Relaxed structures from a DFT study of these cases:
- a regular As-As bond with added 2 H near the interface of Al2O3 on As-terminated In0.5Ga0.5As(001)
- a regular As-As bond near the interface of Al2O3 on As-terminated In0.5Ga0.5As(001)

They can include metastable forms and reference structures, such as a clean host or a free molecule. Learned potentials proposed many of the starting structures, and made any amorphous part.

A periodic cell (Al58As56Ga24H6In24O81, charge +2), relaxed in r2SCAN:
249
Lattice="11.849 0 0 0 11.7451 0 -0.5169 -0.4714 31.2563" pbc="T T T"
As 0.919 0.732 0.219
As 4.124 4.702 0.214
As 7.938 2.06 0.269
As 8.105 7.748 0.251
As 10.629 4.82 0.401
H 5.233 5.722 0.422
As 0.651 6.489 0.505
As 3.461 9.355 0.648
As 9.588 9.702 0.65
In 11.786 2.745 1.566
In 5.78 8.719 1.566
Ga 2.632 11.466 1.611
In 5.701 2.93 1.702
Ga 8.507 -0.005 1.768
Ga 2.603 5.704 1.912
Ga 8.987 5.934 1.852
In 11.676 8.602 1.89
As 4.08 1.298 3.026
As 10.069 1.382 3.123
As 7.369 4.414 3.116
As 4.162 7.186 3.188
As 7.235 10.165 3.226
As 1.393 4.105 3.305
As 1.375 10.128 3.31
As 10.112 7.278 3.515
Ga 8.668 2.828 4.577
In 5.631 11.656 4.645
Ga 2.823 2.717 4.681
In 5.688 5.709 4.69
Ga 2.784 8.633 4.677
In 11.565 11.61 4.673
In 11.692 5.636 4.774
Ga 8.63 8.741 4.771
As 1.395 1.287 6.136
As 7.298 1.357 6.084
As 4.141 4.199 6.173
As 9.995 4.227 6.168
As 1.425 7.177 6.171
As 7.257 7.219 6.166
As 4.098 10.149 6.154
As 10.011 10.175 6.21
Ga 8.64 -0.091 7.597
In 5.737 2.763 7.641
In 11.647 2.771 7.592
Ga 2.762 5.694 7.597
Ga 8.638 5.746 7.596
In 11.636 8.649 7.608
In 5.69 8.694 7.638
Ga 2.73 11.583 7.625
As 4.109 1.307 9.109
As 10.029 1.328 9.072
As 1.375 4.262 9.075
As 7.296 4.284 9.102
As 4.097 7.173 9.068
As 10.002 7.203 9.085
As 1.373 10.12 9.103
As 7.299 10.18 9.09
In 11.62 -0.138 10.537
Ga 2.743 2.805 10.529
Ga 8.689 2.813 10.507
In 11.574 5.693 10.522
Ga 2.73 8.611 10.523
Ga 8.652 8.705 10.542
In 5.712 -0.141 10.592
In 5.659 5.724 10.561
As 1.355 1.371 11.994
As 7.323 1.403 12.011
As 1.315 7.162 11.988
As 7.255 7.222 12.001
As 4.127 10.047 11.992
As 10.036 10.163 12.044
As 10.035 4.2 12.051
As 4.074 4.257 12.077
Ga 2.756 -0.161 13.304
Ga 8.6 5.703 13.369
Ga 8.721 -0.014 13.451
In 5.752 2.839 13.531
Ga 2.589 5.675 13.478
In -0.217 8.653 13.477
In -0.19 2.789 13.58
In 5.685 8.625 13.568
As 4.102 1.247 14.798
As 9.959 7.099 14.838
As 1.364 10.268 14.838
As 7.359 10.259 14.861
As 7.272 4.419 15.048
As 3.909 7.146 14.962
As 10.078 1.351 15.119
As 1.364 4.223 15.166
Ga 8.829 8.8 16.181
In 5.645 -0.151 16.349
Ga 2.686 8.836 16.318
Ga 2.743 2.481 16.436
Ga 8.677 2.941 16.434
In 5.368 5.61 16.504
In 11.467 5.723 16.472
In -0.126 -0.151 16.6
As 6.449 7.945 17.293
As 0.65 7.934 17.542
H 8.428 0.301 17.678
As 7.341 1.357 17.734
As 2.063 0.573 17.826
As 4.527 3.461 17.832
As 10.582 9.474 17.872
As 4.691 9.695 17.973
As 9.937 4.438 18.233
H 8.025 9.068 18.898
H 0.963 7.707 19.006
Al 2.953 4.05 19.445
H 9.967 7.732 19.446
Al 6.406 7.84 19.631
O 1.353 4.767 19.74
O 9.576 -0.193 19.793
O 7.666 9.147 19.815
Al -0.178 3.764 19.868
O 0.016 1.982 19.998
Al 8.711 5.69 19.987
O 6.968 6.155 20.004
Al 1.641 1.115 20.143
Al 7.472 1.618 20.151
O 4.205 0.538 20.31
O 9.643 7.274 20.262
Al 5.232 10.948 20.422
Al 10.432 1.071 20.544
Al 8.396 10.602 20.547
O 9.101 2.291 20.562
O 3.807 5.237 20.559
O 6.939 -0.112 20.678
Al 4.455 2.149 20.716
O 2.678 2.645 20.666
O 6.161 2.7 20.727
Al 5.434 5.837 20.979
O 5.263 7.63 21.013
Al 2.071 5.893 21.055
O 1.225 -0.056 21.351
O 2.57 7.559 21.38
O 11.115 3.918 21.574
O 8.709 4.959 21.61
O 0.336 6.45 21.684
Al 10.06 8.232 21.753
O -0.188 8.987 21.901
O 9.203 9.83 21.903
O 4.695 10.122 21.942
Al 9.33 3.326 22.036
Al 3.981 8.445 22.05
O 10.541 0.743 22.312
O 6.224 5.139 22.41
Al 1.114 7.883 22.449
Al 0.776 10.465 22.443
O 4.408 2.77 22.455
Al 6.196 3.314 22.473
O 1.967 4.828 22.511
O 7.817 2.558 22.689
Al 0.158 5.003 22.658
Al 2.71 3.271 22.769
Al 7.91 5.9 22.941
O 9.268 7.177 22.945
O 2.09 9.409 23.009
O 1.235 2.491 23.322
Al 9.801 10.845 23.255
Al 11.43 1.861 23.381
Al 4.828 11.03 23.561
O 5.904 0.799 23.691
O 10.129 3.037 23.686
O 4.116 7.737 23.707
O -0.366 10.745 23.859
O 8.493 0.028 23.981
O 3.558 0.546 24.115
Al 7.492 1.488 24.05
O 1.238 7.386 24.149
O 7.1 7.1 24.192
O 6.113 3.17 24.316
O 11.445 5.211 24.343
O 6.167 10.051 24.335
O 8.308 4.872 24.401
Al 4.647 1.972 24.46
O 9.103 9.449 24.518
O 3.242 3.327 24.621
Al 8.819 7.729 24.615
Al 2.63 8.593 24.627
Al 5.41 7.199 24.781
O 3.815 9.998 24.841
Al 9.966 4.321 24.938
Al 7.751 10.455 24.949
O 0.008 1.409 25.04
Al 6.684 4.615 25.147
Al 1.546 2.418 25.233
O 5.139 5.499 25.274
Al 0.825 6.117 25.349
Al -0.086 -0.272 25.453
Al 3.062 -0.274 25.686
O 7.903 1.65 25.832
Al 3.616 4.641 25.828
O 2.493 5.927 25.936
O 9.607 6.973 25.93
O 1.41 10.736 25.939
Al 5.359 9.871 25.98
O 2.486 1.322 26.288
O 4.962 1.975 26.27
O 0.997 3.714 26.251
O 5.355 8.111 26.302
O 2.306 8.456 26.374
O 10.333 0.049 26.492
O 9.861 3.459 26.471
Al 9.535 1.671 26.641
O 7.145 10.254 26.576
Al 6.568 2.314 26.811
O 6.829 4.078 26.783
O 0.314 6.74 26.924
O 4.456 11.126 26.877
Al 10.586 7.572 27.253
O 11.173 9.266 27.261
Al 1.173 9.565 27.372
O 3.535 3.868 27.459
Al 2.163 6.985 27.513
Al 3.513 2.048 27.561
Al 1.118 3.674 27.993
Al 5.222 7.629 28.045
Al 10.647 10.828 28.008
Al 7.722 10.01 28.249
Al 9.706 3.709 28.35
O 3.86 6.528 28.252
O 8.456 8.456 28.323
O 9.395 1.932 28.404
Al 6.769 4.854 28.373
O 6.609 6.592 28.413
O 0.491 11.147 28.361
O 6.916 2.016 28.47
O 1.871 2.144 28.623
O 11.371 4.116 28.695
O 1.701 5.315 28.7
O 1.777 8.444 28.694
O 9.069 11.111 28.729
Al 4.77 11.212 28.651
O 8.476 4.921 28.774
O 10.355 6.763 28.837
O 4.715 9.164 28.783
O 4.473 1.338 28.91
Al 3.643 4.898 28.995
O 6.57 11.156 29.003
Al 8.459 6.865 29.1
Al 8.009 0.789 29.244
O 5.438 4.101 29.237
O 2.988 11.038 29.176
Al 1.571 0.469 29.361
Al -0.071 5.75 29.356
Al 3.074 9.278 29.602
Al 5.676 2.356 29.737
H 9.5 9.447 30.48

A periodic cell (Al58As56Ga24H6In24O81, charge +2), relaxed in r2SCAN:
249
Lattice="11.849 0 0 0 11.7451 0 -0.5169 -0.4714 31.2563" pbc="T T T"
As 0.917 0.7 0.229
As 4.125 4.672 0.204
As 7.957 2.065 0.272
As 8.116 7.733 0.259
As 10.628 4.779 0.392
H 5.235 5.689 0.425
As 0.648 6.453 0.511
As 9.609 9.681 0.65
As 3.471 9.326 0.657
In 11.788 2.713 1.571
In 5.79 8.693 1.572
Ga 2.636 11.431 1.619
In 5.711 2.888 1.703
Ga 8.994 5.893 1.847
Ga 8.525 11.716 1.763
Ga 2.608 5.666 1.909
In 11.684 8.563 1.898
As 4.095 1.252 3.018
As 10.083 1.342 3.123
As 7.379 4.373 3.111
As 4.178 7.14 3.176
As 7.26 10.129 3.217
As 1.409 4.062 3.299
As 1.388 10.083 3.311
As 10.123 7.229 3.509
Ga 8.68 2.782 4.573
In 5.649 11.608 4.639
Ga 2.839 2.666 4.673
In 5.701 5.662 4.684
Ga 2.803 8.58 4.668
In 11.577 11.561 4.67
In 11.708 5.589 4.768
Ga 8.646 8.692 4.764
As 1.422 1.226 6.12
As 7.322 1.3 6.074
As 4.126 10.084 6.136
As 4.165 4.138 6.157
As 10.018 4.169 6.154
As 1.452 7.119 6.159
As 7.282 7.161 6.151
As 10.036 10.113 6.2
In 5.759 2.701 7.631
In 11.672 2.707 7.573
Ga 2.788 5.627 7.583
Ga 8.664 5.686 7.582
In 5.716 8.628 7.625
In 11.665 8.587 7.599
Ga 2.757 11.511 7.605
Ga 8.666 11.589 7.584
As 10.066 1.254 9.047
As 4.134 7.095 9.048
As 4.141 1.221 9.082
As 1.41 4.183 9.052
As 7.327 4.218 9.081
As 10.04 7.129 9.067
As 1.411 10.047 9.087
As 7.334 10.103 9.068
Ga 2.77 2.706 10.498
Ga 8.725 2.74 10.473
In 11.616 5.615 10.501
Ga 2.775 8.533 10.503
Ga 8.691 8.629 10.521
In 11.658 11.536 10.519
In 5.688 5.643 10.55
In 5.747 11.521 10.569
As 1.393 1.286 11.987
As 7.371 1.319 11.969
As 4.115 4.128 12.033
As 10.083 4.105 12.014
As 1.379 7.064 11.954
As 7.3 7.138 11.973
As 4.171 9.966 11.973
As 10.078 10.086 12.016
Ga 8.649 5.604 13.324
Ga 2.799 11.496 13.296
Ga 8.774 -0.076 13.421
Ga 2.645 5.541 13.429
In -0.149 8.575 13.417
In 5.783 2.709 13.502
In 5.747 8.55 13.543
In -0.164 2.697 13.574
As 10.03 7.011 14.749
As 4.152 1.134 14.813
As 1.428 10.148 14.807
As 7.419 10.211 14.825
As 3.994 6.983 14.864
As 7.329 4.283 14.982
As 10.125 1.253 15.135
As 1.393 4.128 15.145
Ga 8.922 8.727 16.075
Ga 2.8 8.666 16.203
Ga 2.779 2.4 16.425
Ga 8.678 2.829 16.434
In 5.477 5.502 16.439
In 11.49 5.656 16.434
In 5.68 11.457 16.384
In -0.049 11.478 16.588
As 6.728 7.777 17.121
As 0.727 7.842 17.472
As 4.734 9.335 17.739
H 8.443 0.257 17.782
As 2.126 0.479 17.826
As 7.328 1.284 17.805
As 4.537 3.434 17.811
As 10.632 9.36 17.805
As 9.879 4.493 18.233
H 1.03 7.608 18.939
Al 2.975 4.049 19.424
H 9.861 7.936 19.396
Al 6.414 8.125 19.392
O 9.653 -0.249 19.765
O 1.358 4.745 19.752
Al -0.219 3.803 19.853
Al 8.627 5.849 19.938
O -0.012 2.014 19.966
Al 1.573 1.127 20.073
O 6.883 6.451 20.062
Al 7.477 1.754 20.222
O 9.505 7.461 20.214
O 6.908 9.616 20.216
O 4.614 0.432 20.267
Al 10.41 1.079 20.515
O 3.798 5.327 20.501
Al 8.38 10.653 20.528
O 9.135 2.349 20.552
O 2.735 2.563 20.555
Al 4.495 2.066 20.667
O 6.134 2.839 20.703
Al 5.679 10.944 20.758
O 7.207 0.166 21.029
Al 2.056 5.917 21.026
Al 5.401 5.919 20.968
O 1.237 -0.024 21.336
O 5.162 7.731 21.296
O 2.518 7.59 21.393
O 8.659 5.039 21.541
O 11.101 3.944 21.575
O 0.308 6.442 21.703
Al 10.037 8.275 21.741
H 5.918 8.086 21.795
O -0.192 9.004 21.889
O 9.194 9.851 21.874
Al 9.316 3.408 22.004
O 4.715 10.177 22.087
Al 3.723 8.64 22.212
O 10.539 0.76 22.294
O 4.382 2.747 22.434
O 6.187 5.205 22.387
Al 0.758 10.493 22.41
Al 6.147 3.381 22.455
O 1.997 4.851 22.487
Al 1.059 7.876 22.459
O 7.789 2.646 22.666
Al 0.181 4.98 22.671
Al 2.721 3.297 22.809
Al 7.884 5.945 22.917
O 9.249 7.213 22.935
O 2.121 9.442 22.976
Al 9.782 10.885 23.219
O 1.203 2.568 23.318
Al 11.406 1.9 23.358
O 5.899 0.844 23.737
O 10.101 3.078 23.674
Al 4.816 11.091 23.659
O 4.02 7.787 23.793
O -0.377 10.745 23.834
O 8.505 0.076 23.992
Al 7.5 1.535 24.015
O 7.046 7.167 24.143
O 3.543 0.593 24.167
O 1.169 7.491 24.186
O 6.07 3.239 24.296
O 11.444 5.238 24.347
O 8.282 4.932 24.388
O 6.161 10.108 24.399
Al 4.644 2.018 24.482
O 9.081 9.489 24.501
O 3.228 3.359 24.633
Al 8.791 7.772 24.601
Al 2.586 8.64 24.711
Al 5.364 7.244 24.803
Al 9.944 4.362 24.931
O 3.79 10.038 24.893
O 0.009 1.407 25
Al 7.761 10.515 24.98
Al 6.657 4.657 25.146
Al 1.521 2.429 25.248
O 5.109 5.543 25.293
Al -0.107 -0.269 25.432
Al 0.769 6.197 25.367
Al 3.043 -0.24 25.734
O 7.887 1.7 25.811
Al 3.577 4.684 25.844
O 2.434 5.958 25.939
O 9.577 7.022 25.923
O 1.39 10.737 25.931
Al 5.369 9.907 26.036
O 2.46 1.347 26.326
O 4.947 2.024 26.287
O 0.972 3.707 26.274
O 5.356 8.145 26.329
O 2.289 8.478 26.438
O 10.324 0.086 26.485
O 9.843 3.497 26.462
Al 9.517 1.708 26.627
O 7.164 10.286 26.611
Al 6.561 2.348 26.815
O 6.82 4.113 26.777
O 0.263 6.793 26.946
O 4.458 11.169 26.909
Al 10.518 7.627 27.284
O 11.149 9.31 27.281
Al 1.144 9.592 27.413
O 3.506 3.902 27.47
Al 3.502 2.081 27.588
Al 2.119 6.998 27.559
Al 1.108 3.693 28.01
Al 10.645 10.883 28.014
Al 5.202 7.651 28.065
O 3.84 6.549 28.261
O 8.489 8.463 28.311
Al 7.738 10.021 28.278
O 9.384 1.955 28.391
Al 9.695 3.731 28.354
Al 6.76 4.887 28.368
O 6.598 6.625 28.425
O 0.495 11.189 28.358
O 6.907 2.03 28.469
O 1.87 2.176 28.66
O 11.359 4.135 28.699
O 1.677 5.356 28.7
O 1.741 8.47 28.738
O 9.071 11.135 28.747
Al 4.767 11.237 28.686
O 8.464 4.943 28.773
O 4.699 9.187 28.795
O 4.469 1.363 28.931
O 10.335 6.778 28.86
Al 3.639 4.918 29.01
O 6.57 11.161 29.028
Al 8.452 6.88 29.126
O 5.435 4.125 29.227
O 2.983 11.06 29.201
Al 8.002 0.808 29.251
Al 1.57 0.494 29.387
Al -0.092 5.768 29.366
Al 3.06 9.297 29.625
Al 5.676 2.385 29.751
H 9.534 9.413 30.481

A periodic cell (Al58As56Ga24H6In24O81, charge +2), relaxed in HSE06:
249
Lattice="11.849 0 0 0 11.7451 0 -0.5169 -0.4714 31.2563" pbc="T T T"
As 0.892 0.72 0.226
As 4.151 4.722 0.235
As 7.972 2.081 0.286
As 8.102 7.75 0.278
As 10.639 4.83 0.41
H 5.256 5.746 0.442
As 0.649 6.495 0.526
As 3.436 9.329 0.659
As 9.579 9.694 0.664
In 11.791 2.75 1.562
In 5.771 8.731 1.558
Ga 2.627 11.465 1.599
In 5.703 2.928 1.696
Ga 8.513 0.001 1.767
Ga 2.61 5.721 1.914
Ga 8.986 5.932 1.858
In 11.67 8.609 1.888
As 4.081 1.301 3.005
As 10.075 1.39 3.114
As 7.364 4.411 3.104
As 4.171 7.2 3.183
As 7.225 10.175 3.211
As 1.392 4.115 3.292
As 1.367 10.134 3.295
As 10.116 7.283 3.509
Ga 8.668 2.834 4.563
In 5.625 11.667 4.628
Ga 2.823 2.721 4.662
In 5.694 5.715 4.672
Ga 2.777 8.644 4.659
In 11.565 11.615 4.656
In 11.694 5.642 4.759
Ga 8.625 8.749 4.753
As 1.389 1.294 6.111
As 7.287 1.369 6.062
As 4.145 4.209 6.144
As 9.996 4.237 6.146
As 1.416 7.191 6.149
As 7.255 7.225 6.144
As 4.086 10.167 6.126
As 10.012 10.184 6.186
Ga 8.632 -0.083 7.564
In 5.736 2.783 7.617
In 11.643 2.776 7.557
Ga 2.764 5.708 7.561
Ga 8.643 5.755 7.577
In 5.674 8.705 7.587
In 11.629 8.66 7.585
Ga 2.722 11.598 7.607
As 10.027 1.338 9.032
As 1.368 4.276 9.022
As 4.103 7.187 9.027
As 7.27 10.188 9.033
As 4.106 1.33 9.078
As 7.291 4.298 9.081
As 10.004 7.215 9.065
As 1.358 10.132 9.082
In 5.712 -0.121 10.54
In 11.595 -0.131 10.508
Ga 2.74 2.843 10.483
Ga 8.691 2.817 10.473
In 11.589 5.697 10.484
In 5.669 5.762 10.529
Ga 2.731 8.62 10.481
Ga 8.611 8.714 10.487
As 1.332 1.412 11.927
As 1.339 7.155 11.945
As 4.138 10.064 11.936
As 7.321 1.401 11.974
As 10.036 4.219 12.003
As 4.083 4.295 12.028
As 7.25 7.243 11.995
As 9.96 10.185 11.976
Ga 2.741 -0.13 13.193
In 11.525 8.601 13.311
In 5.777 2.889 13.449
Ga 8.606 5.7 13.353
Ga 8.669 -0.024 13.459
In -0.21 2.805 13.531
Ga 2.654 5.724 13.469
In 5.695 8.686 13.54
As 1.219 10.274 14.563
As 4.145 1.257 14.674
As 9.986 7.088 14.803
As 7.37 10.232 14.933
As 7.28 4.407 15.016
As 3.97 7.214 14.96
As 10.048 1.396 15.093
As 1.351 4.246 15.092
Ga 2.485 8.862 16.036
Ga 2.875 2.612 16.246
In 5.749 0.023 16.319
Ga 8.842 8.694 16.253
In 11.572 11.414 16.383
Ga 8.666 2.967 16.489
In 5.494 5.719 16.503
In 11.481 5.727 16.46
H 5.867 8.896 17.146
As 0.631 7.959 17.438
As 3.564 10.627 17.443
As 6.833 7.787 17.498
As 1.896 0.657 17.652
As 4.586 3.544 17.69
H 8.467 0.368 17.789
As 7.364 1.404 17.884
As 10.595 9.475 17.875
As 10 4.508 18.282
H 1.131 7.792 18.856
H 3.609 10.143 18.875
Al 3.067 3.966 19.421
O 9.682 -0.208 19.752
O 1.462 4.664 19.768
O 0.064 1.971 19.913
Al -0.115 3.767 19.895
O 6.914 5.939 19.857
Al 6.962 7.884 19.94
Al 8.665 5.737 20.016
Al 1.611 1.039 20.065
O 6.956 9.684 20.152
O 4.655 0.314 20.343
Al 7.518 1.782 20.363
O 2.829 2.402 20.391
O 8.807 7.52 20.42
Al 10.467 1.085 20.525
O 3.867 5.174 20.546
Al 8.421 10.683 20.507
O 9.2 2.371 20.552
O 6.079 2.782 20.746
Al 4.501 1.924 20.809
Al 5.502 5.789 20.894
Al 5.785 10.888 20.854
O 7.266 0.178 21.089
Al 2.181 5.842 21.057
O 5.474 7.567 21.08
O 1.198 -0.149 21.243
O 2.686 7.526 21.418
O 11.209 3.865 21.623
O 8.779 4.983 21.638
O 0.44 6.391 21.609
Al 9.886 8.249 21.694
O -0.264 8.891 21.851
O 9.179 9.879 21.881
Al 9.382 3.352 22.055
Al 4.172 8.337 22.067
O 4.803 10.049 22.104
O 10.59 0.792 22.29
O 6.255 5.15 22.411
Al 1.13 7.861 22.398
Al 0.682 10.41 22.376
O 4.354 2.691 22.493
Al 6.158 3.352 22.486
O 2.042 4.796 22.533
O 7.799 2.564 22.617
Al 0.233 5.009 22.666
Al 2.766 3.307 22.998
Al 7.941 5.91 22.962
O 9.305 7.179 23.01
O 1.982 9.409 23.03
Al 9.748 10.821 23.266
Al 11.45 1.888 23.383
O 1.284 2.478 23.399
O 5.908 0.778 23.73
O 10.12 3.031 23.708
Al 4.812 10.99 23.672
O 4.138 7.725 23.753
O 11.435 10.728 23.824
O 8.502 0.043 24.025
Al 7.498 1.499 24.02
O 1.267 7.316 24.095
O 3.573 0.525 24.193
O 7.113 7.085 24.237
O 6.125 3.163 24.315
O -0.367 5.184 24.348
O 8.323 4.861 24.417
O 6.167 10.063 24.443
Al 4.678 1.931 24.524
O 9.069 9.462 24.53
Al 8.827 7.736 24.645
Al 2.605 8.582 24.595
O 3.296 3.32 24.726
Al 5.427 7.192 24.828
Al 9.983 4.322 24.949
O 3.794 9.968 24.896
O -0.008 1.379 25.038
Al 7.754 10.488 25.021
Al 6.7 4.614 25.156
Al 1.52 2.357 25.315
O 5.151 5.489 25.313
Al -0.118 -0.308 25.424
Al 0.834 6.136 25.35
Al 3.048 -0.308 25.739
O 7.913 1.669 25.82
Al 3.642 4.646 25.91
O 1.379 10.729 25.946
O 2.48 5.895 25.971
O 9.606 6.983 25.962
Al 5.366 9.85 26.06
O 2.494 1.29 26.348
O 4.984 1.961 26.315
O 0.995 3.656 26.313
O 2.247 8.425 26.339
O 5.366 8.093 26.354
O 10.332 0.036 26.502
O 9.876 3.458 26.479
Al 9.543 1.67 26.635
O 7.158 10.253 26.647
Al 6.594 2.313 26.825
O 6.836 4.076 26.794
O 0.307 6.728 26.93
O 4.45 11.107 26.925
Al 10.588 7.56 27.281
O 11.162 9.257 27.282
Al 1.153 9.544 27.365
O 3.544 3.852 27.515
Al 2.154 6.975 27.519
Al 3.524 2.033 27.61
Al 1.129 3.654 28.044
Al 10.657 10.828 28.021
Al 5.227 7.609 28.089
O 3.857 6.512 28.266
Al 7.734 10.002 28.311
O 9.405 1.925 28.398
Al 9.716 3.701 28.353
Al 6.78 4.842 28.39
O 8.455 8.446 28.38
O 0.503 11.125 28.38
O 6.936 2.002 28.478
O 6.611 6.576 28.454
O 1.89 2.129 28.673
O -0.473 4.095 28.728
O 1.697 5.303 28.734
O 1.797 8.444 28.678
Al 4.784 11.209 28.697
O 8.486 4.91 28.784
O 4.723 9.148 28.814
O 9.085 11.107 28.759
O 4.494 1.328 28.949
O 10.36 6.747 28.859
Al 3.643 4.893 29.034
Al 8.464 6.852 29.133
O 6.58 11.147 29.06
O 3.006 11.036 29.222
Al 8.031 0.788 29.262
O 5.46 4.088 29.263
Al 1.574 0.448 29.387
Al -0.076 5.728 29.387
Al 3.075 9.272 29.614
Al 5.706 2.348 29.75
H 9.482 9.438 30.493
